Relaxed structures from a DFT study of randomly placed P atoms on Mo sites in Mo (Im-3m); 3.0 per 100 lattice sites

They can include metastable forms, forms that only their symmetry keeps from distorting, and reference structures, such as a clean host or a free molecule. Many lattices were held, and may come from another functional. Learned potentials proposed many of the starting structures, and made any amorphous part.

A periodic cell (194 Mo and 6 P atoms), relaxed in PBEsol with the lattice free:
200
Lattice="-3.1101 -6.22 -12.4471 3.1064 -12.4518 6.2304 -14.0181 -1.5638 4.6778" pbc="T T T"
Mo -4.676 -7.79 -10.887
Mo -6.247 -9.338 -9.327
Mo -3.125 -9.337 -9.33
Mo -6.233 -6.218 -9.326
Mo -3.106 -6.223 -9.337
Mo -1.565 -14.004 -7.775
Mo -7.807 -10.883 -7.776
Mo -4.689 -10.895 -7.775
Mo -1.552 -10.89 -7.79
Mo -13.999 -7.815 -7.777
Mo -10.928 -7.817 -7.784
Mo -7.806 -7.78 -7.78
Mo -4.686 -7.786 -7.775
Mo -1.558 -7.773 -7.771
Mo -4.677 -4.667 -7.775
Mo -6.228 -15.555 -6.223
Mo -3.115 -15.558 -6.219
Mo -12.463 -12.458 -6.203
Mo -9.347 -12.441 -6.212
Mo -6.25 -12.441 -6.196
Mo -3.115 -12.449 -6.213
Mo -15.578 -9.346 -6.203
Mo -12.465 -9.333 -6.219
Mo -9.354 -9.345 -6.223
Mo -6.253 -9.345 -6.211
Mo -3.124 -9.341 -6.218
Mo -12.459 -6.234 -6.231
Mo -9.361 -6.234 -6.237
Mo -6.247 -6.228 -6.218
Mo -3.121 -6.231 -6.22
Mo -7.781 -17.096 -4.673
Mo -4.668 -17.109 -4.661
Mo -1.552 -17.125 -4.662
Mo -14.012 -14.018 -4.653
Mo -10.897 -14.015 -4.66
Mo -4.678 -14.001 -4.664
Mo -1.548 -14.003 -4.657
Mo -14.006 -10.897 -4.664
Mo -10.893 -10.902 -4.656
P -7.797 -10.897 -4.669
Mo -1.572 -10.886 -4.663
Mo -14.013 -7.784 -4.66
Mo -10.894 -7.782 -4.667
Mo -7.788 -7.786 -4.658
Mo -4.673 -7.776 -4.662
Mo -1.555 -7.774 -4.653
Mo -7.789 -4.668 -4.659
Mo -4.674 -4.666 -4.658
Mo -1.55 -4.664 -4.67
Mo -7.787 -14.011 -4.65
Mo -4.686 -10.888 -4.648
Mo -9.312 -18.681 -3.139
Mo -6.247 -18.664 -3.125
Mo -12.459 -15.574 -3.103
Mo -9.354 -15.575 -3.091
Mo -6.237 -15.557 -3.098
Mo -3.124 -15.553 -3.1
Mo 0.003 -15.56 -3.106
Mo -12.452 -12.463 -3.092
Mo -9.337 -12.449 -3.11
Mo -6.248 -12.45 -3.1
Mo -3.121 -12.45 -3.096
Mo -0.002 -12.444 -3.107
Mo -12.457 -9.348 -3.115
Mo -9.341 -9.339 -3.112
Mo -6.245 -9.347 -3.111
Mo -3.116 -9.335 -3.099
Mo -15.569 -6.225 -3.112
Mo -12.457 -6.232 -3.094
Mo -9.353 -6.217 -3.116
Mo -6.242 -6.222 -3.095
Mo -3.121 -6.231 -3.106
Mo -6.227 -3.116 -3.105
Mo -3.113 -3.11 -3.108
Mo -4.69 -17.122 -1.553
Mo -4.685 -14.007 -1.551
Mo -7.785 -10.902 -1.558
Mo -1.555 -10.897 -1.551
Mo -14.011 -7.79 -1.554
Mo -4.681 -7.785 -1.555
Mo -1.564 -4.677 -1.551
Mo -1.546 -1.557 -1.557
Mo -14.003 -17.131 -1.546
Mo -10.883 -17.129 -1.545
Mo -7.796 -17.123 -1.542
Mo -14.008 -14.011 -1.543
Mo -10.88 -14.021 -1.543
Mo -7.794 -14.018 -1.534
Mo -1.572 -14.003 -1.544
Mo -14.015 -10.903 -1.546
Mo -10.898 -10.897 -1.548
Mo -4.676 -10.896 -1.538
Mo -10.887 -7.783 -1.55
Mo -7.787 -7.787 -1.538
Mo -1.57 -7.789 -1.545
Mo -14.002 -4.674 -1.547
Mo -10.884 -4.662 -1.534
Mo -7.789 -4.667 -1.534
Mo -4.674 -4.661 -1.545
Mo -12.452 -18.692 0.011
Mo -12.449 -15.575 0.018
P -9.334 -15.564 0.006
Mo -6.253 -15.572 0.01
Mo -3.133 -15.564 0.014
Mo 0.003 -15.562 0.009
Mo -12.459 -12.455 0.012
Mo -9.347 -12.46 0.01
Mo -6.231 -12.445 0.022
Mo -3.135 -12.442 0.017
Mo 0 -12.447 -0.002
Mo -12.458 -9.337 0.009
Mo -9.352 -9.343 0.006
Mo -6.238 -9.33 0.015
Mo -3.135 -9.343 0.015
Mo -0.006 -9.331 0.004
Mo -12.453 -6.222 0.025
Mo -9.35 -6.224 0.005
Mo -6.245 -6.211 0.014
Mo -3.128 -6.224 0.013
Mo 0.001 -6.219 -0.001
Mo -9.32 -3.088 0.011
Mo -6.241 -3.087 0.005
Mo -3.116 -3.113 0.007
Mo 0.005 -3.131 -0.005
Mo -4.668 -1.558 1.549
P -7.668 -1.432 1.455
Mo -10.885 -17.122 1.555
Mo -7.798 -17.117 1.571
Mo -10.887 -14.019 1.556
Mo -7.793 -14.015 1.562
Mo -4.679 -13.999 1.571
Mo -1.558 -14.01 1.561
Mo 1.564 -14.011 1.568
Mo -14.018 -10.901 1.568
Mo -10.884 -10.896 1.568
Mo -7.777 -10.891 1.558
P -4.688 -10.899 1.565
Mo -1.565 -10.89 1.561
Mo -14.006 -7.778 1.578
Mo -10.907 -7.78 1.571
Mo -7.789 -7.774 1.568
Mo -4.68 -7.783 1.56
Mo -1.565 -7.774 1.56
Mo -14.001 -4.688 1.572
Mo -10.91 -4.684 1.594
Mo -7.835 -4.655 1.599
Mo -4.694 -4.679 1.577
Mo -1.571 -4.67 1.558
Mo -12.463 -15.565 3.135
Mo -9.345 -15.565 3.126
Mo -6.243 -15.565 3.136
Mo -9.339 -12.456 3.131
Mo -0.001 -12.456 3.115
Mo -12.453 -12.446 3.12
Mo -6.233 -12.442 3.107
Mo -3.132 -12.443 3.11
Mo -12.469 -9.345 3.121
Mo -9.354 -9.329 3.116
Mo -6.239 -9.341 3.114
Mo -3.132 -9.342 3.111
Mo 0 -9.338 3.115
P -12.447 -6.225 3.127
Mo -9.355 -6.236 3.122
Mo -6.265 -6.214 3.123
Mo -3.13 -6.227 3.123
Mo -0.015 -6.231 3.119
Mo -12.46 -3.125 3.127
Mo -6.253 -3.075 3.082
P -9.472 -3.257 3.236
Mo -10.894 -14.011 4.68
Mo -7.773 -14.003 4.686
Mo -4.671 -14 4.669
Mo -1.561 -13.998 4.663
Mo -10.897 -10.901 4.678
Mo -7.779 -10.896 4.685
Mo -4.672 -10.88 4.662
Mo -1.554 -10.881 4.669
Mo 1.564 -10.899 4.674
Mo -10.91 -7.783 4.673
Mo -7.783 -7.791 4.686
Mo -4.684 -7.768 4.676
Mo -1.574 -7.779 4.67
Mo -10.928 -4.701 4.681
Mo -7.817 -4.673 4.679
Mo -14.013 -1.569 4.68
Mo -9.341 -15.571 6.236
Mo -12.46 -12.467 6.236
Mo -9.331 -12.461 6.247
Mo -6.21 -12.458 6.231
Mo -0.005 -12.45 6.224
Mo -3.111 -12.436 6.222
Mo -12.464 -9.347 6.234
Mo -9.348 -9.348 6.23
Mo -6.245 -9.334 6.238
Mo -12.477 -6.242 6.236
Mo -7.766 -14.05 7.824
Mo -10.892 -14.02 7.786
Mo -10.888 -10.91 7.793
Mo -7.776 -10.919 7.797
Mo -9.331 -12.478 9.356

A periodic cell (194 Mo and 6 P atoms), relaxed in PBEsol with the lattice free:
200
Lattice="0.0155 -6.2307 -12.4548 -12.4513 -6.2149 3.1215 -6.2331 12.457 -6.2176" pbc="T T T"
Mo -6.221 6.223 -18.663
Mo -7.759 4.677 -17.105
Mo -6.213 0.004 -15.556
Mo -3.11 -0.013 -15.552
Mo -12.447 3.12 -15.552
Mo -9.327 3.116 -15.55
Mo -6.215 3.113 -15.56
Mo -15.559 0.009 -15.548
Mo -12.444 0.013 -15.538
Mo -9.329 0.009 -15.547
P -6.218 6.226 -15.545
Mo -13.997 -1.553 -13.993
Mo -17.115 -1.547 -13.988
Mo -10.884 -1.543 -13.998
Mo -7.764 -1.547 -14
P -4.671 -1.546 -14.026
Mo -17.13 1.56 -13.986
Mo -14.006 1.574 -13.991
Mo -10.889 1.563 -13.983
Mo -7.77 1.56 -13.984
Mo -4.65 1.553 -14.004
Mo -10.891 4.674 -13.983
Mo -7.765 4.679 -14.001
Mo -4.664 4.662 -14.001
Mo -9.329 -3.11 -12.455
Mo -6.204 -3.11 -12.465
Mo -3.102 -3.114 -12.467
Mo -6.207 -0.016 -12.461
Mo -3.11 -0.01 -12.464
Mo -15.555 -3.104 -12.444
Mo -12.44 -3.11 -12.445
Mo -15.559 0.005 -12.437
Mo -12.449 -0.003 -12.424
Mo -9.327 0.008 -12.436
Mo -15.56 3.121 -12.431
Mo -12.441 3.121 -12.429
Mo -9.326 3.122 -12.436
Mo -6.218 3.107 -12.449
Mo -9.333 6.229 -12.439
Mo -6.214 6.218 -12.434
Mo -14.001 -7.775 -10.887
Mo -10.897 -7.775 -10.9
Mo -7.764 -7.773 -10.899
Mo -4.651 -7.783 -10.893
Mo -13.995 -4.661 -10.904
Mo -10.871 -4.655 -10.889
Mo -7.771 -4.659 -10.901
Mo -4.655 -4.667 -10.903
Mo -1.543 -4.677 -10.893
Mo -10.876 -1.554 -10.876
Mo -7.791 -1.572 -10.886
Mo -4.653 -1.562 -10.925
Mo -1.547 -1.561 -10.9
Mo -13.995 -1.549 -10.882
Mo -7.768 1.549 -10.904
Mo -17.129 1.557 -10.889
Mo -14.001 1.565 -10.862
Mo -10.881 1.555 -10.865
Mo -4.656 1.559 -10.902
Mo -13.997 4.683 -10.877
Mo -10.877 4.662 -10.859
Mo -7.769 4.654 -10.876
Mo -4.658 4.665 -10.877
Mo -7.78 7.779 -10.886
P -9.323 -3.106 -9.357
Mo -6.214 -3.115 -9.352
Mo -3.1 -0.005 -9.351
Mo -12.437 -9.335 -9.332
Mo -9.33 -9.327 -9.327
Mo -12.441 -6.215 -9.338
Mo -9.33 -6.217 -9.334
Mo -6.202 -6.22 -9.344
Mo -3.094 -6.229 -9.341
Mo -15.545 -3.097 -9.33
Mo -12.442 -3.096 -9.332
Mo -3.11 -3.12 -9.346
Mo -15.546 0.011 -9.329
Mo -12.417 0.016 -9.31
Mo -9.299 0.03 -9.325
Mo -6.208 -0.021 -9.349
Mo -18.67 3.121 -9.324
Mo -15.563 3.12 -9.323
Mo -12.444 3.126 -9.311
Mo -9.31 3.079 -9.321
Mo -6.22 3.087 -9.336
Mo -12.442 6.231 -9.324
Mo -9.335 6.223 -9.321
Mo -6.228 6.21 -9.33
Mo -6.224 9.332 -9.331
P -7.635 1.433 -7.897
Mo -10.882 -7.771 -7.779
Mo -7.771 -7.772 -7.776
Mo -14 -4.668 -7.776
Mo -4.658 -4.673 -7.78
Mo -1.54 -4.682 -7.793
Mo -10.882 -4.646 -7.784
Mo -7.775 -4.647 -7.796
Mo -7.794 -1.589 -7.795
Mo -4.663 -1.564 -7.801
Mo -1.554 -1.56 -7.78
Mo -13.998 -1.545 -7.769
Mo -10.869 -1.54 -7.788
Mo -17.112 1.565 -7.766
Mo -13.997 1.562 -7.766
Mo -4.662 1.554 -7.782
Mo -17.117 4.677 -7.763
Mo -14.004 4.682 -7.759
Mo -4.677 4.664 -7.767
Mo -10.901 7.783 -7.773
Mo -7.769 7.78 -7.769
Mo -4.668 7.781 -7.776
Mo -10.893 1.606 -7.723
Mo -10.893 4.667 -7.737
Mo -7.811 4.673 -7.742
Mo -9.299 0.006 -6.269
Mo -6.23 0.002 -6.253
Mo -6.236 3.084 -6.257
Mo -12.44 -9.328 -6.223
Mo -12.442 -6.218 -6.233
Mo -9.331 -6.216 -6.222
Mo -6.22 -6.216 -6.225
Mo -15.557 -3.102 -6.223
Mo -12.436 -3.093 -6.222
Mo -9.333 -3.098 -6.225
Mo -6.211 -3.107 -6.235
Mo -3.1 -3.116 -6.23
Mo -15.557 0.014 -6.209
Mo -12.445 0.03 -6.203
Mo -3.115 -0.003 -6.23
Mo -15.55 3.115 -6.201
Mo -12.485 3.104 -6.195
Mo -3.125 3.117 -6.22
Mo -15.571 6.236 -6.211
Mo -12.46 6.238 -6.21
Mo -9.339 6.239 -6.207
Mo -6.235 6.217 -6.213
Mo -9.34 9.341 -6.213
Mo -6.23 9.335 -6.212
P -9.459 3.245 -6.098
Mo -10.884 -7.772 -4.661
Mo -10.896 -4.65 -4.664
Mo -7.779 -4.655 -4.673
Mo -4.659 -4.672 -4.67
Mo -14.015 -4.647 -4.661
Mo -1.553 -1.557 -4.666
Mo -14.004 -1.539 -4.664
Mo -10.892 -1.522 -4.682
Mo -7.784 -1.532 -4.682
Mo -4.678 -1.544 -4.677
Mo -10.867 1.595 -4.662
Mo -7.825 1.597 -4.665
Mo -4.683 1.572 -4.671
Mo -1.57 1.561 -4.665
Mo -17.123 4.678 -4.65
Mo -7.808 4.672 -4.658
Mo -4.691 4.67 -4.67
Mo -4.672 7.776 -4.666
P -14.013 1.553 -4.637
Mo -14.016 4.691 -4.642
Mo -10.916 4.683 -4.644
Mo -14.024 7.79 -4.65
Mo -10.902 7.793 -4.649
Mo -7.784 7.787 -4.649
Mo -12.45 -6.214 -3.118
Mo -9.328 -6.226 -3.107
Mo -12.459 -3.097 -3.104
Mo -9.342 -3.1 -3.122
Mo -6.221 -3.103 -3.115
Mo -3.102 -3.117 -3.112
Mo -15.567 0.022 -3.108
Mo -12.454 0.024 -3.115
Mo -9.343 0.015 -3.122
Mo -6.243 0.015 -3.129
Mo -3.124 0.001 -3.119
Mo -15.569 3.121 -3.094
Mo -12.47 3.111 -3.11
Mo -9.345 3.128 -3.082
Mo -6.235 3.127 -3.111
Mo -3.13 3.121 -3.107
Mo -10.903 -4.658 -1.55
Mo -7.782 -4.657 -1.556
Mo -1.553 -1.56 -1.551
Mo -14.03 -1.542 -1.551
Mo -10.905 -1.539 -1.569
Mo -7.788 -1.543 -1.565
Mo -4.663 -1.548 -1.555
Mo -10.909 1.566 -1.553
Mo -7.781 1.565 -1.563
Mo -4.676 1.564 -1.556
Mo -1.564 1.559 -1.557
Mo -14.015 1.568 -1.548
Mo -12.453 -6.217 0.018
Mo -12.457 -3.096 0.004
Mo -9.342 -3.107 0.011
Mo -6.224 -3.103 0.003
Mo -12.449 0.016 0.005
Mo -9.343 0.012 -0.001
Mo -6.235 0.008 -0.005
Mo -3.119 0 0.003
Mo -10.9 -4.656 1.566

A periodic cell (194 Mo and 6 P atoms), relaxed in PBEsol with the lattice free:
200
Lattice="0.0001 12.4543 6.2271 0.0025 6.2272 -12.454 -15.5619 -0.0013 0.0024" pbc="T T T"
Mo -14.006 7.781 -10.91
Mo -10.887 7.779 -10.906
Mo -7.773 7.773 -10.912
Mo -4.668 7.782 -10.905
Mo -1.553 7.795 -10.905
Mo -12.441 6.222 -9.334
Mo -9.333 6.222 -9.34
Mo -6.222 6.205 -9.335
Mo -3.115 6.222 -9.34
Mo 0.001 6.23 -9.34
Mo -15.557 9.342 -9.332
Mo -12.447 9.339 -9.334
Mo -9.331 9.341 -9.332
Mo -6.223 9.333 -9.335
Mo -3.113 9.329 -9.347
Mo -6.221 12.455 -9.325
Mo -14.007 4.661 -7.776
Mo -10.88 4.654 -7.778
Mo -7.781 4.658 -7.772
Mo -4.656 4.657 -7.79
Mo -1.563 4.657 -7.792
Mo -14.002 7.779 -7.785
Mo -10.892 7.773 -7.79
Mo -7.777 7.776 -7.787
Mo -4.668 7.782 -7.782
Mo -1.554 7.778 -7.781
Mo -14.007 10.904 -7.789
Mo -10.892 10.892 -7.776
Mo -7.778 10.897 -7.784
Mo -4.662 10.897 -7.789
Mo -1.56 10.899 -7.784
Mo -14.003 14.017 -7.782
Mo -10.888 14.007 -7.772
Mo -7.781 14.017 -7.776
Mo -4.669 14.014 -7.779
Mo -1.552 14.015 -7.79
Mo -12.453 6.214 -6.221
Mo -9.325 6.216 -6.224
Mo -6.213 6.21 -6.227
Mo -3.111 6.222 -6.225
Mo -0.011 6.216 -6.226
Mo -12.444 9.338 -6.214
Mo -9.329 9.329 -6.211
Mo -6.219 9.33 -6.217
Mo -3.118 9.345 -6.219
Mo -0.007 9.334 -6.221
Mo -12.45 12.457 -6.223
Mo -9.329 12.451 -6.22
Mo -6.214 12.454 -6.211
Mo -3.115 12.451 -6.222
Mo -0.005 12.456 -6.221
Mo -12.448 15.565 -6.228
Mo -9.327 15.561 -6.213
Mo -6.217 15.574 -6.233
Mo -3.116 15.564 -6.218
Mo -0.002 15.575 -6.233
Mo -10.883 4.648 -4.677
Mo -14.011 4.671 -4.666
Mo -7.78 4.664 -4.682
Mo -4.659 4.664 -4.654
Mo -1.562 4.665 -4.659
Mo -14.004 7.778 -4.66
Mo -10.891 7.782 -4.669
Mo -7.778 7.781 -4.663
Mo -4.669 7.78 -4.671
Mo -1.558 7.789 -4.656
Mo -14.011 10.897 -4.667
Mo -10.888 10.895 -4.651
Mo -7.769 10.904 -4.657
Mo -4.676 10.903 -4.665
Mo -1.557 10.897 -4.672
Mo -14 14.004 -4.666
Mo -10.889 14.007 -4.66
Mo -7.765 13.996 -4.655
Mo -4.671 14.007 -4.656
Mo -1.564 14.02 -4.678
Mo -14.005 17.12 -4.67
Mo -10.887 17.117 -4.68
Mo -7.775 17.117 -4.669
Mo -4.657 17.113 -4.662
Mo -1.561 17.122 -4.665
Mo -12.457 3.102 -3.118
Mo -9.322 3.109 -3.116
Mo -6.221 3.107 -3.118
P -3.111 3.115 -3.106
Mo -0.006 3.106 -3.111
Mo -12.447 6.214 -3.113
Mo -9.337 6.221 -3.111
Mo -6.221 6.229 -3.121
Mo -3.115 6.216 -3.11
Mo -0.001 6.217 -3.119
Mo -15.558 9.338 -3.106
Mo -12.452 9.336 -3.104
Mo -9.333 9.338 -3.105
Mo -6.23 9.342 -3.106
Mo -3.117 9.346 -3.109
Mo -12.434 12.46 -3.106
Mo -9.32 12.453 -3.109
P -6.251 12.503 -3.064
Mo -3.123 12.463 -3.115
Mo -0.014 12.456 -3.102
Mo -12.456 15.567 -3.111
Mo -9.319 15.567 -3.104
Mo -6.21 15.558 -3.117
P -3.108 15.562 -3.123
Mo -0.006 15.57 -3.12
Mo -14.001 1.551 -1.569
Mo -10.893 1.558 -1.57
Mo -7.781 1.553 -1.574
Mo -4.666 1.565 -1.573
Mo -1.56 1.565 -1.568
Mo -14.008 4.675 -1.553
Mo -10.895 4.674 -1.559
Mo -7.774 4.676 -1.557
Mo -4.662 4.676 -1.559
Mo -1.565 4.671 -1.561
Mo -10.89 7.786 -1.554
Mo -7.781 7.788 -1.551
Mo -7.773 10.907 -1.559
Mo -4.676 10.911 -1.562
Mo -1.561 10.9 -1.553
Mo -14.004 13.997 -1.552
Mo -7.775 14.009 -1.551
Mo -4.668 14.006 -1.57
Mo -1.565 14.019 -1.566
Mo -14.006 7.79 -1.543
Mo -4.667 7.794 -1.547
Mo -1.554 7.793 -1.544
Mo -14.01 10.9 -1.55
Mo -10.897 10.897 -1.543
Mo -10.873 14.018 -1.537
Mo -12.456 0.002 0.003
Mo -6.219 0.003 -0.004
Mo -0.009 0.001 -0.003
Mo -12.452 3.116 0.002
Mo -9.335 3.113 -0.011
Mo -6.217 3.116 0
Mo -3.114 3.117 -0.013
Mo -0.001 3.112 0.001
Mo -12.453 6.225 -0.006
Mo -9.328 6.233 0.002
Mo -6.218 6.232 -0.006
Mo -3.103 6.241 0.008
Mo -0.011 6.236 0.003
Mo -12.441 9.348 0.007
Mo -3.111 9.342 0.009
Mo -0.014 9.34 0.004
Mo -9.337 9.359 0.006
Mo -6.221 9.353 -0.002
Mo -12.444 12.446 0.015
Mo -9.337 12.435 0.011
Mo -6.216 12.465 -0.009
Mo -3.117 12.455 -0.006
Mo -0.009 12.46 0.001
P -9.296 15.523 -0.036
Mo -12.451 15.562 -0.002
Mo -6.227 15.567 -0.002
Mo -3.13 15.559 -0.002
Mo 0.002 15.56 -0.003
Mo -10.878 14.027 1.542
Mo -7.797 14.022 1.53
Mo -14.012 4.672 1.553
Mo -10.893 4.682 1.555
Mo -7.775 4.667 1.552
Mo -4.668 4.675 1.558
Mo -1.556 4.676 1.557
Mo -14.015 7.786 1.564
Mo -10.906 7.799 1.563
Mo -7.769 7.79 1.562
Mo -4.661 7.79 1.563
P -1.566 7.787 1.555
Mo -13.997 10.902 1.559
P -10.889 10.901 1.561
Mo -7.785 10.905 1.561
Mo -4.682 10.904 1.553
Mo -1.548 10.9 1.553
Mo -14.001 14.009 1.551
Mo -4.665 14.02 1.562
Mo -1.565 14.009 1.562
Mo -12.451 6.227 3.116
Mo -9.333 6.231 3.118
Mo -3.105 6.239 3.11
Mo -0.01 6.239 3.104
Mo -12.445 9.344 3.11
Mo -9.338 9.346 3.109
Mo -6.226 9.344 3.116
Mo -0.01 9.333 3.102
Mo -3.109 9.356 3.12
Mo -12.443 12.444 3.105
Mo -9.352 12.447 3.098
Mo -6.225 12.456 3.098
Mo -3.118 12.463 3.109
Mo 0.001 12.455 3.112
Mo -14.013 10.894 4.668
Mo -10.896 10.898 4.659
Mo -7.774 10.901 4.671
Mo -4.667 10.896 4.672
Mo -1.553 10.905 4.671
Mo -3.114 12.449 6.224
Mo -9.323 12.451 6.225
